Relaxed crystal structures

Fe3Co4Si (P4/mmm), relaxed in r2SCAN:
{"group": "P4/mmm", "cell": {"a": 3.994, "c": 5.629}, "sites": [["Si", "1a", 0, 0, 0], ["Fe", "1b", 0, 0, 0.5], ["Fe", "1c", 0.5, 0.5, 0], ["Fe", "1d", 0.5, 0.5, 0.5], ["Co", "4i", 0, 0.5, 0.2488]]}

NaEuHg6 (P-6m2), relaxed in r2SCAN:
{"group": "P-6m2", "cell": {"a": 6.732, "c": 5.149}, "sites": [["Na", "1a", 0, 0, 0], ["Eu", "1d", "1/3", "2/3", 0.5], ["Hg", "3j", 0.5074, 0.4926, 0], ["Hg", "3k", 0.8327, 0.1673, 0.5]]}

Hg (R-3m), no spin, relaxed in r2SCAN:
{"group": "R-3m", "cell": {"a": 3.953, "c": 5.984}, "sites": [["Hg", "3a", 0, 0, 0]]}
